Relaxed structures: P21/m MoTe2(001) on P63/mmc YSF(0001)

4 cells of MoTe2(001) on 6 of YSF(0001), with [1-10] along [10-10]; the film is strained by −0.3% and −4.6% in the plane and +4.0% along its normal. The learned potential PET-MAD placed the film on the substrate, for up to three pairs of terminations. DFT then relaxed up to 6 Å on each side of the interface, with the rest of the substrate held and the rest of the film rigid, and the same atoms of each slab alone.

The interface (36 F, 16 Mo, 36 S, 32 Te and 36 Y atoms), relaxed in r2SCAN+rVV10:
156
Lattice="-6.04 3.4872 0 -6.04 -10.4615 0 0 0 53.76" pbc="T T F"
F -6.283 -10.318 7.334
F -10.277 -7.993 7.262
F -4.27 -6.831 7.334
F -8.263 -4.506 7.262
F -2.257 -3.344 7.334
F -6.25 -1.019 7.262
Y -10.305 -5.683 7.637
Y -8.291 -2.196 7.637
Y -6.278 1.291 7.637
S -10.078 -5.805 10.146
S -8.064 -2.318 10.146
S -6.051 1.169 10.146
S -6.013 -5.83 10.205
S -4 -2.343 10.205
S -1.987 1.145 10.205
Y -7.998 -7.01 11.579
Y -5.984 -3.523 11.579
Y -3.971 -0.036 11.579
Y -4.08 -6.944 11.662
Y -2.066 -3.457 11.662
Y -0.053 0.03 11.662
S -6.04 -8.137 13.065
S -8.053 -4.65 13.065
S -4.027 -4.65 13.065
S -6.04 -1.162 13.065
S -2.013 -1.162 13.065
S -4.027 2.325 13.065
Y -6.04 -8.137 15.799
F -8.053 -6.974 15.799
F -4.027 -6.974 15.799
F -10.067 -5.812 15.799
F -6.04 -5.812 15.799
Y -8.053 -4.65 15.799
Y -4.027 -4.65 15.799
F -6.04 -3.487 15.799
F -2.013 -3.487 15.799
F -8.053 -2.325 15.799
F -4.027 -2.325 15.799
Y -6.04 -1.162 15.799
Y -2.013 -1.162 15.799
F -4.027 0 15.799
F 0 0 15.799
F -6.04 1.162 15.799
F -2.013 1.162 15.799
Y -4.027 2.325 15.799
S -6.04 -8.137 18.534
S -8.053 -4.65 18.534
S -4.027 -4.65 18.534
S -6.04 -1.162 18.534
S -2.013 -1.162 18.534
S -4.027 2.325 18.534
Y -8.053 -6.974 19.977
Y -4.027 -6.974 19.977
Y -6.04 -3.487 19.977
Y -2.013 -3.487 19.977
Y -4.027 0 19.977
Y 0 0 19.977
S -10.067 -5.812 21.419
S -6.04 -5.812 21.419
S -8.053 -2.325 21.419
S -4.027 -2.325 21.419
S -6.04 1.162 21.419
S -2.013 1.162 21.419
F -6.04 -8.137 24.153
F -8.053 -6.974 24.153
F -4.027 -6.974 24.153
Y -10.067 -5.812 24.153
Y -6.04 -5.812 24.153
F -8.053 -4.65 24.153
F -4.027 -4.65 24.153
F -6.04 -3.487 24.153
F -2.013 -3.487 24.153
Y -8.053 -2.325 24.153
Y -4.027 -2.325 24.153
F -6.04 -1.162 24.153
F -2.013 -1.162 24.153
F -4.027 0 24.153
F 0 0 24.153
Y -6.04 1.162 24.153
Y -2.013 1.162 24.153
F -4.027 2.325 24.153
S -10.002 -5.839 26.869
S -6.1 -5.774 26.913
S -7.981 -2.373 26.869
S -4.088 -2.286 26.913
S -5.968 1.125 26.869
S -2.082 1.201 26.912
Y -6.057 -10.449 28.216
Y -4.038 -6.956 28.23
Y -2.027 -3.484 28.215
Y -8.04 -6.981 28.424
Y -6.005 -3.505 28.435
Y -4.002 -0.011 28.44
S -5.976 -8.168 29.744
S -1.931 -1.213 29.748
S -10.169 -8.064 29.839
S -3.933 -4.696 29.766
S -6.138 -1.113 29.826
S -8.149 -4.596 29.858
Y -10.252 -5.681 31.711
Y -8.116 -2.264 31.71
Y -6.165 1.256 31.684
F -9.712 -3.631 32.341
F -7.689 -0.198 32.328
F -5.784 3.338 32.28
F -4.582 0.273 32.394
F -6.52 -3.136 32.52
F -8.777 -6.663 32.603
Te -4.994 -8.555 35.121
Te -4.995 -5.04 35.084
Te -4.985 -1.567 35.108
Te -4.983 1.898 35.154
Te -8.05 -6.816 35.694
Te -8.066 -3.295 35.666
Te -2.01 -3.305 35.701
Te -2.013 0.15 35.687
Mo -10.435 -6.792 37.101
Mo -4.413 -6.771 37.065
Mo -4.406 -3.303 37.081
Mo -4.397 0.157 37.106
Mo -6.587 -8.583 37.296
Mo -6.593 -5.065 37.274
Mo -6.584 -1.587 37.297
Mo -6.574 1.887 37.327
Te -8.966 -8.56 38.702
Te -2.939 -5.069 38.688
Te -8.972 -5.049 38.68
Te -2.932 -1.595 38.712
Te -5.987 -10.297 39.287
Te -5.999 -6.804 39.252
Te -6.002 -3.33 39.263
Te -5.994 0.144 39.292
Te -9.203 -6.805 42.392
Te -9.203 -3.318 42.392
Te -3.163 -3.318 42.392
Te -3.163 0.17 42.392
Te -6.158 -8.554 42.922
Te -6.158 -5.067 42.922
Te -6.158 -1.58 42.922
Te -6.158 1.908 42.922
Mo -9.818 -5.063 44.376
Mo -3.778 -5.064 44.376
Mo -3.778 -1.576 44.376
Mo -3.778 1.911 44.376
Mo -7.609 -6.806 44.569
Mo -7.609 -3.319 44.569
Mo -7.609 0.168 44.569
Mo -1.569 0.168 44.569
Te -11.274 -6.807 46.031
Te -5.234 -6.807 46.031
Te -5.234 -3.319 46.031
Te -5.234 0.168 46.031
Te -8.229 -8.549 46.549
Te -8.229 -5.062 46.549
Te -8.229 -1.575 46.549
Te -2.189 -1.575 46.549

The strained slab of P21/m MoTe2(001) alone (16 Mo and 32 Te atoms), relaxed in r2SCAN+rVV10:
48
Lattice="-6.04 3.4872 0 -6.04 -10.4615 0 0 0 25.6" pbc="T T F"
Te -10.965 -5.058 7.086
Te -4.927 -5.059 7.083
Te -4.925 -1.571 7.086
Te -4.927 1.916 7.083
Te -7.993 -6.807 7.646
Te -7.994 -3.319 7.644
Te -1.954 -3.32 7.646
Te -1.954 0.168 7.644
Mo -10.379 -6.794 9.057
Mo -4.339 -6.791 9.056
Mo -4.339 -3.308 9.057
Mo -4.339 0.184 9.056
Mo -6.524 -8.567 9.26
Mo -6.524 -5.075 9.259
Mo -6.524 -1.592 9.26
Mo -6.524 1.899 9.26
Te -8.907 -8.553 10.666
Te -8.908 -5.064 10.664
Te -8.907 -1.578 10.666
Te -2.868 -1.577 10.664
Te -11.98 -6.813 11.236
Te -5.942 -6.813 11.233
Te -5.94 -3.326 11.237
Te -5.942 0.161 11.234
Te -9.445 -6.797 14.332
Te -9.445 -3.31 14.332
Te -3.405 -3.31 14.332
Te -3.405 0.177 14.332
Te -6.4 -8.547 14.862
Te -6.4 -5.06 14.862
Te -6.4 -1.572 14.862
Te -6.4 1.915 14.862
Mo -10.06 -5.056 16.316
Mo -4.02 -5.056 16.316
Mo -4.02 -1.569 16.316
Mo -4.02 1.918 16.316
Mo -7.851 -6.799 16.509
Mo -7.851 -3.312 16.509
Mo -7.851 0.175 16.509
Mo -1.811 0.175 16.509
Te -11.515 -6.799 17.972
Te -5.476 -6.799 17.972
Te -5.476 -3.312 17.972
Te -5.476 0.175 17.972
Te -8.471 -8.542 18.489
Te -8.471 -5.055 18.489
Te -8.471 -1.568 18.489
Te -2.431 -1.568 18.489

The interface (36 F, 16 Mo, 36 S, 32 Te and 36 Y atoms), relaxed in r2SCAN+rVV10:
156
Lattice="-6.04 3.4872 0 -6.04 -10.4615 0 0 0 53.76" pbc="T T F"
F -10.277 -7.993 7.189
F -8.263 -4.506 7.189
F -6.25 -1.019 7.189
F -6.283 -10.318 7.261
F -4.27 -6.831 7.261
F -2.257 -3.344 7.261
Y -10.305 -5.683 7.564
Y -8.291 -2.196 7.564
Y -6.278 1.291 7.564
S -10.078 -5.805 10.074
S -6.013 -5.83 10.133
S -8.064 -2.318 10.074
S -4 -2.343 10.133
S -1.987 1.145 10.133
S -6.051 1.169 10.074
Y -7.998 -7.01 11.507
Y -5.984 -3.523 11.507
Y -3.971 -0.036 11.507
Y -4.08 -6.944 11.59
Y -2.066 -3.457 11.59
Y -0.053 0.03 11.59
S -6.04 -8.137 12.992
S -8.053 -4.65 12.992
S -4.027 -4.65 12.992
S -6.04 -1.162 12.992
S -2.013 -1.162 12.992
S -4.027 2.325 12.992
Y -6.04 -8.137 15.727
F -8.053 -6.974 15.727
F -4.027 -6.974 15.727
F -10.067 -5.812 15.727
F -6.04 -5.812 15.727
Y -8.053 -4.65 15.727
Y -4.027 -4.65 15.727
F -6.04 -3.487 15.727
F -2.013 -3.487 15.727
F -8.053 -2.325 15.727
F -4.027 -2.325 15.727
Y -6.04 -1.162 15.727
Y -2.013 -1.162 15.727
F -4.027 0 15.727
F 0 0 15.727
F -6.04 1.162 15.727
F -2.013 1.162 15.727
Y -4.027 2.325 15.727
S -6.04 -8.137 18.462
S -8.053 -4.65 18.462
S -4.027 -4.65 18.462
S -6.04 -1.162 18.462
S -2.013 -1.162 18.462
S -4.027 2.325 18.462
Y -8.053 -6.974 19.904
Y -4.027 -6.974 19.904
Y -6.04 -3.487 19.904
Y -2.013 -3.487 19.904
Y -4.027 0 19.904
Y 0 0 19.904
S -10.067 -5.812 21.346
S -6.04 -5.812 21.346
S -8.053 -2.325 21.346
S -4.027 -2.325 21.346
S -6.04 1.162 21.346
S -2.013 1.162 21.346
F -6.04 -8.137 24.081
F -8.053 -6.974 24.081
F -4.027 -6.974 24.081
Y -10.067 -5.812 24.081
Y -6.04 -5.812 24.081
F -8.053 -4.65 24.081
F -4.027 -4.65 24.081
F -6.04 -3.487 24.081
F -2.013 -3.487 24.081
Y -8.053 -2.325 24.081
Y -4.027 -2.325 24.081
F -6.04 -1.162 24.081
F -2.013 -1.162 24.081
F -4.027 0 24.081
F 0 0 24.081
Y -6.04 1.162 24.081
Y -2.013 1.162 24.081
F -4.027 2.325 24.081
S -6.018 -5.879 26.796
S -9.982 -5.816 26.813
S -8.09 -2.296 26.823
S -3.978 -2.285 26.827
S -6.03 1.117 26.834
S -2.064 1.166 26.817
Y -6.04 -3.512 28.078
Y -6.018 -10.389 28.161
Y -8.002 -7.013 28.339
Y -10.074 -3.542 28.332
Y -2.021 -3.478 28.3
Y -4.006 0.018 28.322
S -6.019 -8.145 29.709
S -7.924 -4.665 29.713
S -4.097 -4.653 29.697
S -1.925 -1.144 29.745
S -6.041 -1.205 29.756
S -4.111 2.339 29.754
Y -5.983 -4.864 31.638
Y -6.037 1.921 31.633
F -7.287 -3.24 32.437
F -4.767 -3.176 32.415
F -7.345 0.304 32.405
F -4.774 0.286 32.436
Y -6.075 -1.453 32.461
F -5.759 -6.424 32.857
F -5.984 3.438 32.916
Te -9.062 -6.83 35.151
Te -3.016 -3.358 35.205
Te -9.097 -3.338 35.18
Te -2.975 0.136 35.171
Te -6.005 -8.573 35.719
Te -6.011 -5.07 35.755
Te -6.002 -1.589 35.771
Te -5.995 1.874 35.751
Mo -9.657 -5.101 37.138
Mo -3.602 1.871 37.132
Mo -3.629 -5.102 37.173
Mo -3.604 -1.606 37.156
Mo -7.472 -6.814 37.342
Mo -7.486 -3.312 37.36
Mo -7.473 0.166 37.379
Mo -1.414 0.154 37.355
Te -11.111 -6.83 38.749
Te -5.094 -6.835 38.756
Te -5.094 -3.328 38.765
Te -5.071 0.159 38.763
Te -8.052 -8.564 39.321
Te -8.062 -5.079 39.324
Te -8.057 -1.587 39.346
Te -2.014 -1.581 39.342
Te -10.831 -5.09 42.447
Te -4.792 -5.09 42.447
Te -4.792 -1.602 42.447
Te -4.792 1.885 42.447
Te -7.833 -6.833 42.982
Te -7.833 -3.345 42.982
Te -7.833 0.142 42.982
Te -1.793 0.142 42.982
Mo -10.211 -6.835 44.429
Mo -4.171 -6.835 44.429
Mo -4.171 -3.348 44.429
Mo -4.171 0.139 44.429
Mo -6.377 -8.573 44.626
Mo -6.377 -5.086 44.626
Mo -6.377 -1.599 44.626
Mo -6.377 1.888 44.626
Te -8.758 -8.575 46.087
Te -8.758 -5.088 46.087
Te -8.758 -1.601 46.087
Te -2.719 -1.601 46.087
Te -11.802 -6.828 46.606
Te -5.762 -6.828 46.606
Te -5.762 -3.341 46.606
Te -5.762 0.147 46.606

The strained slab of P21/m MoTe2(001) alone (16 Mo and 32 Te atoms), relaxed in r2SCAN+rVV10:
48
Lattice="-6.04 3.4872 0 -6.04 -10.4615 0 0 0 25.6" pbc="T T F"
Te -7.994 -6.864 7.083
Te -7.994 -3.377 7.083
Te -1.954 -3.377 7.083
Te -1.954 0.11 7.083
Te -10.973 -5.117 7.644
Te -4.933 -5.117 7.644
Te -4.933 -1.63 7.644
Te -4.933 1.857 7.644
Mo -8.586 -8.617 9.052
Mo -8.586 -5.129 9.052
Mo -8.586 -1.642 9.052
Mo -2.546 -1.642 9.052
Mo -6.4 -6.845 9.262
Mo -6.4 -3.358 9.262
Mo -6.4 0.129 9.262
Mo -0.36 0.129 9.262
Te -10.053 -6.856 10.662
Te -4.013 -6.856 10.662
Te -4.013 -3.369 10.662
Te -4.013 0.118 10.662
Te -7.003 -8.597 11.234
Te -7.003 -5.109 11.234
Te -7.003 -1.622 11.234
Te -0.963 -1.622 11.234
Te -10.544 -5.12 14.33
Te -4.505 -5.12 14.33
Te -4.505 -1.633 14.33
Te -4.505 1.854 14.33
Te -7.546 -6.863 14.864
Te -7.546 -3.376 14.864
Te -7.546 0.111 14.864
Te -1.506 0.111 14.864
Mo -9.924 -6.866 16.312
Mo -9.924 -3.378 16.312
Mo -3.884 -3.378 16.312
Mo -3.884 0.109 16.312
Mo -6.09 -8.604 16.509
Mo -6.09 -5.116 16.509
Mo -6.09 -1.629 16.509
Mo -6.09 1.858 16.509
Te -8.471 -8.605 17.969
Te -8.471 -5.118 17.969
Te -8.471 -1.631 17.969
Te -2.432 -1.631 17.969
Te -11.515 -6.858 18.488
Te -5.475 -6.858 18.488
Te -5.475 -3.371 18.488
Te -5.475 0.116 18.488
